Relaxed surfaces of DyBeGe (P-6m2)

Miller indices refer to the conventional cell with roughly a = 3.9 Å, c = 12.2 Å. A slab's termination, or an adsorbate's site, needn't be the most stable one. Unless it was free, the lattice is the bulk crystal's, which may come from another functional.

A (10-13) slab (9 Be, 9 Dy and 9 Ge atoms), relaxed in RPBE with the first 15 atoms held:
27
Lattice="3.952 0 0 1.976 15.9982 0 0 0 21.5066" pbc="T T F"
Ge 1.976 7.168 6.453
Ge 3.952 12.514 6.481
Be 3.952 1.886 6.626
Dy 1.976 4.09 6.944
Dy 3.952 9.349 6.913
Dy 1.976 14.648 6.906
Ge 1.976 0.999 7.183
Be 3.952 6.474 7.345
Be 1.976 11.746 7.306
Ge 3.952 4.896 9.045
Ge 1.976 10.26 9.071
Be 3.952 15.577 9.058
Dy 3.952 1.88 9.496
Dy 1.976 7.212 9.495
Dy 3.952 12.544 9.494
Be 3.952 9.486 9.939
Ge 1.976 14.858 9.925
Be 1.976 4.205 9.983
Be 1.976 13.341 11.67
Ge 1.976 2.754 11.816
Ge 3.952 8.127 11.851
Dy 3.952 5.07 12.027
Dy 3.952 15.67 12.038
Dy 1.976 10.44 12.077
Be 1.976 7.226 12.325
Be 3.952 1.861 12.359
Ge 3.952 12.588 12.505

A (10-13) slab with N added as an adsorbate (18 Be, 18 Dy, 18 Ge and 1 N atoms), relaxed in RPBE with the first 30 atoms held:
55
Lattice="7.9041 0 0 1.976 15.9982 0 0 0 21.5066" pbc="T T F"
Ge 1.976 7.168 6.453
Ge 5.928 7.168 6.453
Ge 3.952 12.514 6.481
Ge 7.904 12.514 6.481
Be 3.952 1.886 6.626
Be 7.904 1.886 6.626
Dy 1.976 4.09 6.944
Dy 5.928 4.09 6.944
Dy 3.952 9.349 6.913
Dy 7.904 9.349 6.913
Dy 1.976 14.648 6.906
Dy 5.928 14.648 6.906
Ge 1.976 0.999 7.183
Ge 5.928 0.999 7.183
Be 3.952 6.474 7.345
Be 7.904 6.474 7.345
Be 1.976 11.746 7.306
Be 5.928 11.746 7.306
Ge 3.952 4.896 9.045
Ge 7.904 4.896 9.045
Ge 1.976 10.26 9.071
Ge 5.928 10.26 9.071
Be 3.952 15.577 9.058
Be 7.904 15.577 9.058
Dy 3.952 1.88 9.496
Dy 7.904 1.88 9.496
Dy 1.976 7.212 9.495
Dy 5.928 7.212 9.495
Dy 3.952 12.544 9.494
Dy 7.904 12.544 9.494
Be 3.952 9.461 9.918
Be 7.904 9.467 9.919
Ge 5.928 14.82 9.882
Ge 1.977 14.854 9.929
Be 1.973 4.204 9.957
Be 5.931 4.207 9.958
Be 5.928 13.262 11.623
Be 1.977 13.308 11.669
Ge 1.955 2.816 11.812
Ge 5.949 2.815 11.811
Ge 3.951 8.116 11.845
Ge 7.905 8.114 11.842
Dy 3.952 5.045 12.025
Dy 7.904 5.072 12.027
Dy 1.976 10.419 12.082
Dy 5.928 10.418 12.083
Dy 4.085 15.667 12.168
Dy 7.769 15.668 12.169
Be 1.977 7.223 12.32
Be 5.927 7.225 12.319
Be 7.905 1.979 12.377
Ge 3.95 12.528 12.492
Ge 7.906 12.527 12.492
Be 3.951 1.894 12.602
N 3.951 0.398 13.004

A (10-13) slab with N added as an adsorbate (18 Be, 18 Dy, 18 Ge and 1 N atoms), relaxed in RPBE with the first 30 atoms held:
55
Lattice="7.9041 0 0 1.976 15.9982 0 0 0 21.5066" pbc="T T F"
Ge 3.952 12.581 6.5
Ge 7.904 12.581 6.5
Be 3.952 1.866 6.65
Be 7.904 1.866 6.65
Be 1.976 7.228 6.686
Be 5.928 7.228 6.686
Dy 1.976 10.435 6.934
Dy 5.928 10.435 6.934
Dy 3.952 5.07 6.984
Dy 7.904 5.07 6.984
Dy 3.952 15.673 6.97
Dy 7.904 15.673 6.97
Ge 1.976 2.757 7.205
Ge 5.928 2.757 7.205
Ge 3.952 8.128 7.174
Ge 7.904 8.128 7.174
Be 1.976 13.334 7.329
Be 5.928 13.334 7.329
Be 1.976 4.214 9.045
Be 5.928 4.214 9.045
Be 3.952 9.477 9.104
Be 7.904 9.477 9.104
Ge 1.976 14.845 9.074
Ge 5.928 14.845 9.074
Dy 3.952 1.88 9.511
Dy 7.904 1.88 9.511
Dy 1.976 7.212 9.512
Dy 5.928 7.212 9.512
Dy 3.952 12.544 9.512
Dy 7.904 12.544 9.512
Ge 3.952 4.922 9.932
Ge 1.975 10.247 9.937
Ge 5.929 10.247 9.939
Ge 7.903 4.895 9.978
Be 3.951 15.583 9.965
Be 7.904 15.583 9.966
Be 3.953 6.546 11.628
Be 7.904 6.495 11.668
Be 5.929 11.742 11.696
Be 1.975 11.753 11.692
Ge 1.962 0.954 11.822
Ge 5.942 0.952 11.825
Dy 3.952 9.372 12.105
Dy 7.905 9.367 12.102
Dy 1.976 14.643 12.107
Dy 5.928 14.66 12.116
Dy 2.118 4.1 12.214
Dy 5.787 4.101 12.214
Be 7.904 1.743 12.406
Ge 1.974 7.231 12.541
Ge 5.931 7.23 12.542
Ge 3.957 12.512 12.524
Ge 7.899 12.515 12.523
Be 3.953 1.872 12.634
N 3.952 3.37 13.054

A (0001) slab (3 Be, 3 Dy and 3 Ge atoms), relaxed in r2SCAN with the first 3 atoms held:
9
Lattice="3.9071 0 0 -1.9536 3.3837 0 0 0 25.5031" pbc="T T F"
Dy 0 0 11.713
Ge 1.954 1.128 13.736
Be 0 2.256 13.736
Dy 0 0 7.713
Be 1.954 1.128 9.587
Ge 0 2.256 9.719
Dy 0 0 15.833
Ge 0 2.256 17.566
Be 1.954 1.128 17.748

A (10-13) slab (12 Be, 12 Dy and 12 Ge atoms), relaxed in r2SCAN with the first 18 atoms held:
36
Lattice="3.9071 0 0 1.9536 15.8188 0 0 0 24.0399" pbc="T T F"
Ge 3.907 4.84 10.265
Ge 1.954 10.151 10.296
Be 3.907 15.405 10.281
Dy 3.907 1.862 10.714
Dy 1.954 7.134 10.713
Dy 3.907 12.406 10.713
Be 3.907 9.368 11.112
Ge 1.954 14.681 11.146
Be 1.954 4.176 11.18
Ge 1.954 2.669 12.86
Ge 3.907 7.979 12.892
Be 1.954 13.234 12.876
Dy 3.907 4.962 13.308
Dy 1.954 10.234 13.308
Dy 3.907 15.509 13.309
Be 1.954 7.196 13.707
Ge 3.907 12.51 13.741
Be 3.907 2.004 13.775
Ge 1.954 7.137 7.733
Ge 3.907 12.403 7.756
Be 3.907 1.9 7.877
Dy 3.907 9.278 8.123
Dy 1.954 14.512 8.141
Dy 1.954 4.083 8.156
Ge 1.954 1.021 8.46
Be 3.907 6.411 8.584
Be 1.954 11.631 8.554
Be 3.907 11.005 15.469
Ge 3.907 0.521 15.556
Ge 1.954 5.84 15.589
Dy 1.954 2.809 15.821
Dy 3.907 8.129 15.882
Dy 1.954 13.289 15.874
Be 3.907 4.948 16.112
Be 3.907 15.462 16.137
Ge 1.954 10.241 16.27

A (11-20) slab (18 Be, 18 Dy and 18 Ge atoms), relaxed in r2SCAN:
54
Lattice="6.7673 0 0 0 12.1323 0 0 0 25.1078" pbc="T T F"
Ge 2.201 2.126 7.646
Ge 4.65 6.066 7.624
Ge 2.201 10.006 7.646
Be 4.297 1.263 7.67
Be 4.297 10.87 7.67
Dy 0.198 0 7.752
Dy 0.035 4.023 7.767
Be 2.485 6.066 7.787
Dy 0.035 8.109 7.767
Ge 5.622 2.018 9.54
Ge 5.622 10.114 9.54
Dy 3.424 3.997 9.579
Ge 1.155 6.066 9.592
Be 5.66 6.066 9.63
Dy 3.424 8.135 9.579
Be 1.119 1.97 9.652
Be 1.119 10.163 9.652
Dy 3.27 0 9.822
Be 4.497 1.994 11.547
Be 4.497 10.139 11.547
Dy 6.75 0 11.563
Ge 2.241 2.088 11.621
Dy 6.76 4.056 11.581
Be 2.276 6.066 11.568
Ge 4.52 6.066 11.589
Dy 6.76 8.077 11.581
Ge 2.241 10.044 11.621
Dy 3.366 0 13.545
Ge 5.624 2.088 13.487
Dy 3.376 4.056 13.526
Ge 1.137 6.066 13.519
Be 5.66 6.066 13.54
Dy 3.376 8.077 13.526
Ge 5.624 10.044 13.487
Be 1.114 1.994 13.561
Be 1.114 10.139 13.561
Dy 6.654 0 15.286
Be 4.502 1.97 15.456
Dy 0.04 3.997 15.529
Be 2.277 6.066 15.477
Ge 4.539 6.066 15.516
Dy 0.04 8.135 15.529
Be 4.502 10.163 15.456
Ge 2.238 2.018 15.568
Ge 2.238 10.114 15.568
Dy 3.419 4.023 17.34
Be 5.868 6.066 17.321
Dy 3.419 8.109 17.34
Dy 3.582 0 17.355
Be 0.913 1.263 17.438
Be 0.913 10.87 17.438
Ge 5.585 2.126 17.462
Ge 1.266 6.066 17.484
Ge 5.585 10.006 17.462

A (10-11) slab (12 Be, 12 Dy and 12 Ge atoms), relaxed in r2SCAN with the first 14 atoms held:
36
Lattice="3.9071 0 0 1.9536 12.5953 0 0 0 28.3629" pbc="T T F"
Ge 1.954 4.328 12.016
Ge 3.907 8.503 12.009
Dy 3.907 2.076 12.559
Be 1.954 8.274 13.116
Ge 3.907 12.446 13.109
Dy 3.907 5.974 13.646
Be 1.954 3.722 14.189
Be 1.954 12.068 14.174
Dy 3.907 9.868 14.732
Ge 3.907 3.419 15.275
Ge 1.954 7.594 15.268
Dy 1.954 1.167 15.818
Be 3.907 7.365 16.376
Ge 1.954 11.537 16.368
Be 1.954 5.474 7.911
Dy 3.907 11.535 8.431
Ge 3.907 5.167 8.669
Ge 1.954 9.494 8.76
Dy 1.954 2.94 9.452
Ge 3.907 0.762 9.758
Be 3.907 9.194 9.862
Dy 1.954 6.918 10.414
Be 1.954 0.392 10.914
Be 3.907 4.643 10.913
Dy 1.954 10.787 11.484
Dy 1.954 5.058 16.878
Be 3.907 2.818 17.443
Be 3.907 11.152 17.45
Dy 1.954 8.945 17.969
Ge 1.954 2.498 18.603
Ge 3.907 6.727 18.564
Dy 3.907 0.33 18.897
Be 1.954 6.191 19.511
Ge 3.907 10.713 19.72
Dy 3.907 4.222 19.961
Be 1.954 10.514 20.488

A (10-12) slab (24 Be, 24 Dy and 24 Ge atoms), relaxed in r2SCAN with the first 30 atoms held:
72
Lattice="3.9071 0 0 0 27.784 0 0 0 27.1859" pbc="T T F"
Dy 0 0.234 11.609
Ge 1.954 2.551 11.61
Ge 1.954 11.833 11.622
Dy 0 14.126 11.609
Ge 1.954 16.443 11.61
Ge 1.954 25.725 11.622
Ge 0 6.61 12.583
Dy 1.954 8.947 12.595
Be 0 11.216 12.569
Ge 0 20.502 12.583
Dy 1.954 22.839 12.595
Be 0 25.108 12.569
Be 1.954 1.452 13.58
Dy 0 3.768 13.581
Be 1.954 6.129 13.606
Be 1.954 15.344 13.58
Dy 0 17.66 13.581
Be 1.954 20.021 13.606
Ge 0 0.902 14.565
Ge 0 10.185 14.577
Dy 1.954 12.478 14.565
Ge 0 14.794 14.565
Ge 0 24.077 14.577
Dy 1.954 26.37 14.565
Ge 1.954 4.962 15.538
Be 1.954 9.568 15.524
Ge 1.954 18.854 15.538
Be 1.954 23.46 15.524
Dy 0 7.299 15.55
Dy 0 21.191 15.55
Be 1.954 18.761 7.815
Be 1.954 4.585 7.864
Dy 0 20.82 7.862
Ge 0 4.143 8.548
Ge 0 17.998 8.574
Dy 1.954 1.728 8.706
Ge 0 13.562 8.706
Dy 1.954 15.684 8.692
Ge 0 27.401 8.704
Ge 1.954 22.238 9.538
Dy 0 10.57 9.648
Be 1.954 12.95 9.636
Be 1.954 26.814 9.64
Ge 1.954 8.42 9.67
Dy 0 24.499 9.739
Be 0 3.096 10.592
Dy 1.954 5.473 10.639
Be 0 7.845 10.633
Be 0 16.958 10.615
Dy 1.954 19.317 10.628
Be 0 21.686 10.634
Dy 1.954 2.121 16.536
Be 0 13.622 16.544
Dy 1.954 15.983 16.497
Be 0 27.576 16.538
Be 0 4.497 16.556
Be 0 18.36 16.577
Dy 0 24.753 17.401
Dy 0 10.889 17.495
Ge 1.954 13.006 17.472
Ge 1.954 8.592 17.621
Ge 1.954 22.525 17.629
Ge 1.954 26.987 17.593
Be 0 7.816 18.297
Be 0 21.75 18.29
Dy 1.954 5.685 18.418
Dy 1.954 19.635 18.393
Ge 0 3.413 18.573
Ge 0 17.259 18.604
Dy 0 0.601 19.299
Be 1.954 2.651 19.336
Be 1.954 16.779 19.263

A (11-26) slab (24 Be, 24 Dy and 24 Ge atoms), relaxed in r2SCAN:
72
Lattice="6.7673 0 0 0 16.8695 0 0 0 25.2482" pbc="T T F"
Ge 5.63 11.409 7.646
Ge 5.636 0.17 7.673
Ge 1.13 5.792 7.68
Dy 6.74 2.898 7.809
Dy 0.025 8.526 7.801
Dy 6.724 14.142 7.789
Be 1.024 0.111 7.929
Be 5.738 5.76 7.943
Be 1.009 11.386 7.978
Ge 2.28 9.921 9.043
Ge 2.292 15.541 9.021
Dy 3.424 1.48 9.118
Ge 4.489 4.312 9.066
Be 2.232 4.369 9.076
Dy 3.341 7.108 9.105
Be 4.54 10.045 9.121
Dy 3.423 12.723 9.111
Be 4.545 15.633 9.096
Ge 1.137 3.006 10.516
Be 5.641 3.004 10.529
Ge 5.631 8.6 10.487
Be 1.141 14.205 10.472
Ge 5.642 14.263 10.521
Dy 0.026 0.179 10.561
Dy 6.761 5.803 10.571
Be 1.127 8.661 10.555
Dy 0.004 11.428 10.567
Be 4.515 12.823 11.85
Be 2.259 1.63 11.898
Ge 4.512 1.629 11.913
Dy 3.385 4.451 11.904
Ge 2.261 7.235 11.888
Dy 3.388 10.081 11.896
Ge 2.262 12.904 11.928
Dy 3.386 15.704 11.882
Be 4.511 7.306 11.953
Ge 1.128 0.309 13.335
Ge 5.646 5.904 13.32
Be 1.127 11.502 13.296
Dy 0.001 14.357 13.345
Be 5.643 0.308 13.35
Dy 0.002 3.104 13.367
Be 1.132 5.985 13.398
Dy 0.004 8.727 13.352
Ge 5.645 11.573 13.36
Dy 3.41 1.759 14.687
Ge 2.259 4.545 14.728
Dy 3.388 7.38 14.681
Be 4.511 10.147 14.693
Dy 3.377 13.005 14.677
Be 2.257 15.804 14.719
Ge 4.52 15.802 14.732
Be 4.525 4.603 14.776
Ge 2.247 10.208 14.761
Dy 0.04 0.458 16.13
Dy 0.04 6.085 16.137
Be 1.157 8.763 16.127
Dy 6.725 11.7 16.143
Be 1.161 3.175 16.153
Ge 5.675 3.267 16.227
Ge 5.664 8.887 16.206
Be 5.616 14.439 16.172
Ge 1.105 14.496 16.182
Be 4.408 1.828 17.319
Be 4.393 7.422 17.271
Be 2.354 13.048 17.305
Dy 3.409 10.282 17.447
Dy 3.356 15.91 17.439
Dy 3.341 4.666 17.459
Ge 2.252 1.768 17.575
Ge 2.247 7.399 17.602
Ge 4.514 13.016 17.568

A (10-19) slab (27 Be, 27 Dy and 27 Ge atoms), relaxed in r2SCAN with the first 36 atoms held:
81
Lattice="3.9071 0 0 1.9536 32.7807 0 0 0 29.323" pbc="T T F"
Ge 3.907 29.179 12.447
Ge 3.907 7.343 12.492
Be 1.954 18.261 12.469
Dy 1.954 1.347 12.678
Dy 3.907 12.273 12.677
Dy 1.954 23.201 12.679
Be 1.954 6.267 12.838
Ge 3.907 17.213 12.887
Be 1.954 28.16 12.936
Ge 1.954 4.2 13.744
Be 3.907 15.118 13.722
Ge 1.954 26.036 13.699
Dy 1.954 9.13 13.929
Dy 3.907 20.058 13.932
Dy 1.954 30.984 13.93
Be 3.907 3.123 14.09
Ge 1.954 14.07 14.139
Be 3.907 25.016 14.188
Ge 3.907 1.056 14.997
Be 1.954 11.974 14.974
Ge 3.907 22.892 14.951
Dy 3.907 5.987 15.182
Dy 1.954 16.914 15.184
Dy 3.907 27.841 15.183
Be 3.907 32.761 15.342
Ge 3.907 10.926 15.391
Be 1.954 21.873 15.441
Be 3.907 8.831 16.226
Ge 1.954 19.749 16.204
Ge 3.907 30.694 16.249
Dy 1.954 2.843 16.434
Dy 3.907 13.771 16.436
Dy 1.954 24.697 16.435
Ge 1.954 7.783 16.644
Be 1.954 29.617 16.595
Be 3.907 18.73 16.693
Dy 3.907 2.962 7.842
Ge 3.907 5.801 8.755
Dy 3.907 32.665 8.925
Dy 3.907 10.895 9.103
Be 1.954 4.786 9.183
Ge 1.954 2.671 9.997
Dy 1.954 7.537 10.113
Ge 3.907 13.679 10.073
Dy 1.954 29.468 10.204
Be 3.907 1.599 10.374
Be 1.954 12.605 10.365
Ge 1.954 10.45 11.214
Ge 1.954 32.299 11.198
Dy 1.954 15.35 11.432
Be 3.907 21.413 11.394
Dy 3.907 4.459 11.456
Be 3.907 9.376 11.55
Dy 3.907 26.382 11.451
Be 3.907 31.272 11.619
Ge 1.954 20.466 11.763
Be 1.954 5.663 17.444
Ge 1.954 27.523 17.471
Ge 3.907 16.617 17.557
Ge 3.907 4.551 17.651
Dy 1.954 10.575 17.656
Dy 3.907 21.562 17.668
Be 3.907 26.47 17.84
Dy 1.954 32.476 17.784
Be 1.954 15.53 17.906
Ge 1.954 13.326 18.593
Be 3.907 2.52 18.664
Ge 3.907 24.381 18.673
Ge 1.954 1.398 18.929
Be 3.907 12.417 18.901
Dy 1.954 18.459 18.889
Dy 3.907 29.312 19.026
Be 1.954 23.382 19.212
Be 3.907 32.122 19.97
Be 3.907 20.212 20.125
Ge 1.954 21.235 20.145
Dy 1.954 26.137 20.197
Ge 1.954 30.982 20.232
Dy 3.907 23.12 21.227
Be 1.954 28.856 21.208
Ge 3.907 27.7 21.431

A (10-14) slab (15 Be, 15 Dy and 15 Ge atoms), relaxed in r2SCAN with the first 18 atoms held:
45
Lattice="3.9071 0 0 0 18.1763 0 0 0 26.6317" pbc="T T F"
Dy 0 8.098 11.434
Be 0 5.104 11.474
Ge 0 11.144 11.452
Be 1.954 10.252 12.148
Dy 1.954 13.316 12.186
Be 1.954 16.346 12.187
Dy 0 0.36 12.941
Ge 0 3.373 12.922
Ge 0 15.506 12.94
Be 1.954 2.584 13.732
Dy 1.954 5.578 13.693
Ge 1.954 8.624 13.711
Be 0 7.733 14.406
Dy 0 10.797 14.445
Be 0 13.827 14.446
Ge 1.954 0.853 15.18
Ge 1.954 12.987 15.198
Dy 1.954 16.017 15.199
Be 1.954 3.348 7.904
Ge 0 2.607 8.505
Dy 0 5.52 8.461
Ge 0 8.562 8.491
Be 1.954 7.714 9.231
Dy 1.954 10.612 9.173
Ge 1.954 13.735 9.26
Be 0 0.724 9.889
Be 0 12.855 9.945
Dy 0 15.76 9.927
Ge 1.954 17.994 10.609
Dy 1.954 2.873 10.683
Ge 1.954 5.916 10.662
Dy 0 3.09 15.934
Ge 0 6.113 15.947
Be 0 0.063 15.99
Dy 1.954 8.349 16.725
Be 1.954 11.259 16.711
Be 1.954 5.345 16.771
Ge 0 10.382 17.395
Dy 0 13.476 17.434
Ge 0 16.518 17.535
Be 1.954 15.563 18.001
Dy 1.954 0.563 18.14
Ge 1.954 3.604 18.337
Be 0 2.619 18.699
Dy 0 5.734 18.784

A (1 0 -1 10) slab (27 Be, 27 Dy and 27 Ge atoms), relaxed in r2SCAN with the first 49 atoms held:
81
Lattice="3.9071 0 0 0 35.9459 0 0 0 30.1853" pbc="T T F"
Be 0 1.307 11.907
Ge 0 13.279 11.88
Be 1.954 12.191 12.188
Be 1.954 24.191 12.238
Ge 0 23.129 12.619
Dy 1.954 29.121 12.62
Ge 0 35.103 12.596
Dy 0 4.095 12.999
Ge 1.954 10.094 13.022
Be 1.954 34.068 13.049
Be 0 9.006 13.33
Dy 1.954 15.015 13.379
Be 0 21.006 13.38
Ge 1.954 31.918 13.738
Ge 1.954 19.944 13.761
Dy 0 25.936 13.762
Dy 1.954 0.91 14.142
Ge 0 6.909 14.165
Be 0 30.882 14.191
Be 1.954 5.821 14.472
Dy 0 11.83 14.521
Be 1.954 17.821 14.522
Ge 0 16.759 14.903
Dy 1.954 22.751 14.904
Ge 0 28.733 14.88
Ge 1.954 3.724 15.307
Be 1.954 27.697 15.333
Dy 0 33.67 15.284
Be 0 2.636 15.614
Dy 1.954 8.644 15.663
Be 0 14.636 15.664
Ge 1.954 13.574 16.045
Dy 0 19.566 16.046
Ge 1.954 25.548 16.022
Ge 0 0.539 16.449
Dy 1.954 30.485 16.426
Be 0 24.512 16.475
Dy 0 5.459 16.805
Be 1.954 11.451 16.806
Be 1.954 35.397 16.757
Ge 0 10.389 17.187
Dy 1.954 16.38 17.188
Ge 0 22.363 17.164
Be 1.954 21.327 17.617
Dy 0 27.3 17.568
Ge 1.954 33.299 17.591
Dy 1.954 2.274 17.947
Be 0 32.212 17.899
Ge 1.954 19.178 18.306
Be 1.954 1.044 7.872
Ge 0 0.13 8.143
Be 0 33.82 8.778
Dy 0 2.81 9.258
Ge 1.954 32.823 9.339
Be 1.954 30.618 10.002
Dy 1.954 35.535 10.296
Ge 0 5.611 10.421
Ge 0 29.614 10.58
Be 1.954 4.555 10.766
Dy 0 10.54 10.894
Be 0 27.424 11.187
Dy 0 32.334 11.382
Ge 1.954 2.374 11.451
Ge 1.954 26.419 11.743
Dy 1.954 7.244 11.811
Dy 0 13.163 18.292
Be 0 18.1 18.729
Dy 1.954 24.142 18.692
Ge 0 30.12 18.712
Be 1.954 29.083 19.1
Dy 0 35.03 19.052
Ge 0 15.879 19.342
Be 1.954 14.932 19.604
Dy 0 21.023 19.789
Ge 1.954 26.973 19.827
Be 0 25.906 20.198
Dy 1.954 31.845 20.198
Be 1.954 22.749 21.113
Ge 0 23.779 21.139
Dy 0 28.697 21.363
Dy 1.954 25.631 22.334

A (21-33) slab (27 Be, 27 Dy and 27 Ge atoms), relaxed in r2SCAN with the first 27 atoms held:
81
Lattice="10.3372 0 0 0.7384 12.7245 0 0 0 25.5248" pbc="T T F"
Be 8.122 4.113 11.336
Ge 1.477 8.331 11.328
Ge 5.169 12.619 11.343
Dy 2.215 1.927 11.538
Dy 5.907 6.17 11.539
Dy 9.599 10.411 11.539
Ge 10.337 3.984 11.742
Be 7.384 12.417 11.726
Be 3.692 8.276 11.758
Ge 8.122 7.945 12.548
Be 4.43 3.727 12.555
Ge 1.477 12.233 12.562
Dy 8.86 1.541 12.758
Dy 2.215 5.785 12.758
Dy 5.907 10.025 12.758
Be 3.692 12.031 12.945
Ge 6.645 3.599 12.961
Be 10.337 7.891 12.977
Be 0.738 3.342 13.774
Ge 4.43 7.56 13.767
Ge 8.122 11.848 13.782
Dy 5.169 1.155 13.977
Dy 8.86 5.399 13.978
Dy 2.215 9.64 13.977
Ge 2.953 3.213 14.181
Be 6.645 7.505 14.197
Be 10.337 11.646 14.165
Ge 5.169 1.126 7.705
Ge 2.242 9.606 7.696
Dy 2.938 2.997 7.968
Ge 0.818 5.019 7.991
Be 9.048 5.261 7.95
Dy 6.658 7.316 8.047
Dy 10.448 11.48 7.996
Be 7.191 0.813 8.206
Be 4.249 9.251 8.192
Ge 8.805 9.158 8.831
Ge 1.433 0.732 8.898
Be 5.161 5.054 8.957
Dy 2.889 6.893 9.024
Dy 6.648 11.186 9.132
Dy 9.648 2.684 9.186
Be 3.67 0.555 9.304
Ge 7.374 4.768 9.262
Be 0.722 9.096 9.321
Ge 8.153 0.274 10.103
Be 1.465 4.484 10.105
Ge 5.191 8.735 10.11
Dy 5.896 2.332 10.347
Dy 9.614 6.591 10.339
Dy 2.939 10.809 10.344
Be 0.024 0.072 10.511
Ge 3.699 4.364 10.507
Be 7.408 8.683 10.546
Be 7.365 2.949 14.981
Ge 0.733 7.176 14.986
Ge 4.418 11.473 15.017
Dy 1.485 0.754 15.171
Dy 5.156 4.988 15.155
Dy 8.839 9.234 15.186
Ge 9.584 2.809 15.388
Be 2.98 7.148 15.418
Be 6.652 11.28 15.396
Be 3.713 2.518 16.221
Ge 7.409 6.774 16.246
Dy 8.076 0.396 16.343
Ge 0.739 11.062 16.274
Dy 5.189 8.933 16.439
Dy 1.541 4.669 16.489
Be 2.944 10.733 16.539
Be 9.626 6.585 16.601
Ge 5.955 2.411 16.658
Be 0.185 2.315 17.333
Dy 8.137 4.236 17.46
Ge 3.64 6.509 17.508
Dy 1.554 8.463 17.52
Ge 7.298 10.814 17.526
Dy 4.441 0.078 17.553
Be 5.74 6.271 17.553
Be 9.412 10.526 17.579
Ge 2.205 1.91 17.804

A (10-14) slab (15 Be, 15 Dy and 15 Ge atoms), relaxed in r2SCAN with the first 18 atoms held:
45
Lattice="3.9071 0 0 0 18.1763 0 0 0 26.5941" pbc="T T F"
Dy 1.954 10.618 11.435
Be 1.954 7.623 11.474
Ge 1.954 13.663 11.453
Be 0 12.772 12.149
Be 0 0.69 12.188
Dy 0 15.836 12.187
Dy 1.954 2.88 12.942
Ge 1.954 5.892 12.923
Ge 1.954 18.026 12.941
Be 0 5.104 13.733
Dy 0 8.098 13.694
Ge 0 11.144 13.712
Be 1.954 10.252 14.407
Dy 1.954 13.316 14.446
Be 1.954 16.346 14.446
Dy 0 0.36 15.2
Ge 0 3.373 15.181
Ge 0 15.506 15.199
Dy 0 2.783 7.86
Be 0 5.907 7.884
Ge 1.954 4.92 8.329
Dy 1.954 7.998 8.441
Ge 1.954 11.05 8.48
Be 0 10.218 9.249
Dy 0 13.095 9.175
Ge 0 16.255 9.239
Be 1.954 3.096 9.823
Dy 1.954 0.109 9.909
Be 1.954 15.372 9.921
Ge 0 2.374 10.709
Dy 0 5.388 10.695
Ge 0 8.418 10.668
Be 1.954 2.568 15.98
Dy 1.954 5.596 15.965
Ge 1.954 8.66 16.035
Be 0 7.754 16.727
Dy 0 10.864 16.714
Be 0 13.774 16.689
Ge 1.954 12.905 17.382
Dy 1.954 15.977 17.422
Ge 1.954 0.871 17.563
Be 0 18.094 17.995
Dy 0 3.067 18.112
Ge 0 5.991 18.218
Be 1.954 5.246 18.722

A (21-31) slab (24 Be, 24 Dy and 24 Ge atoms), relaxed in r2SCAN with the first 28 atoms held:
72
Lattice="10.3372 0 0 3.6919 12.1995 0 0 0 25.5093" pbc="T T F"
Dy 9.599 3.618 10.85
Ge 1.477 1.588 11.064
Be 7.384 9.75 11.067
Dy 9.599 7.643 11.274
Be 3.692 1.467 11.48
Be 11.814 5.586 11.486
Dy 9.599 11.663 11.698
Ge 3.692 5.541 11.91
Ge 11.814 9.583 11.907
Dy 5.907 3.484 12.121
Ge 8.122 1.454 12.336
Be 3.692 9.615 12.339
Dy 5.907 7.508 12.546
Be 10.337 1.333 12.752
Be 8.122 5.452 12.757
Dy 5.907 11.529 12.969
Ge 10.337 5.407 13.181
Ge 8.122 9.449 13.179
Dy 2.215 3.35 13.393
Ge 4.43 1.32 13.608
Be 10.337 9.481 13.611
Dy 12.552 7.374 13.817
Be 6.645 1.199 14.024
Be 4.43 5.318 14.029
Dy 12.552 11.395 14.241
Ge 6.645 5.273 14.453
Ge 4.43 9.315 14.451
Dy 8.86 3.216 14.665
Be 2.4 5.977 7.928
Ge 4.535 5.909 8.017
Ge 12.522 10.014 8.099
Dy 10.501 12.001 8.059
Dy 6.626 3.895 8.425
Ge 8.787 1.955 8.475
Be 4.227 10.018 8.669
Dy 6.629 7.855 8.799
Be 0.552 1.696 9.039
Be 8.89 5.835 9.045
Ge 11.074 5.792 9.309
Ge 8.79 9.894 9.278
Dy 6.703 11.921 9.297
Ge 5.143 1.711 9.7
Dy 2.999 3.76 9.658
Be 11.04 9.894 9.797
Dy 2.961 7.787 10.035
Be 7.373 1.614 10.224
Be 5.141 5.715 10.212
Dy 13.229 11.805 10.472
Ge 5.196 9.694 10.612
Ge 7.369 5.687 10.65
Ge 0.748 1.161 14.89
Be 6.661 9.369 14.884
Dy 8.881 7.227 15.036
Be 2.978 1.079 15.305
Be 11.085 5.17 15.272
Dy 8.825 11.257 15.486
Dy 5.123 3.103 15.833
Ge 2.984 5.134 15.792
Ge 11.111 9.209 15.773
Ge 7.388 1.08 16.218
Be 2.988 9.039 16.16
Dy 5.17 7.164 16.284
Be 9.567 0.952 16.464
Be 7.571 5.064 16.471
Dy 5.313 11.123 16.789
Ge 7.308 9.022 17.034
Dy 1.471 2.96 17.076
Ge 9.681 5.015 17.063
Be 9.427 8.943 17.148
Dy 11.781 6.942 17.393
Ge 3.595 1.016 17.506
Be 5.717 0.943 17.581
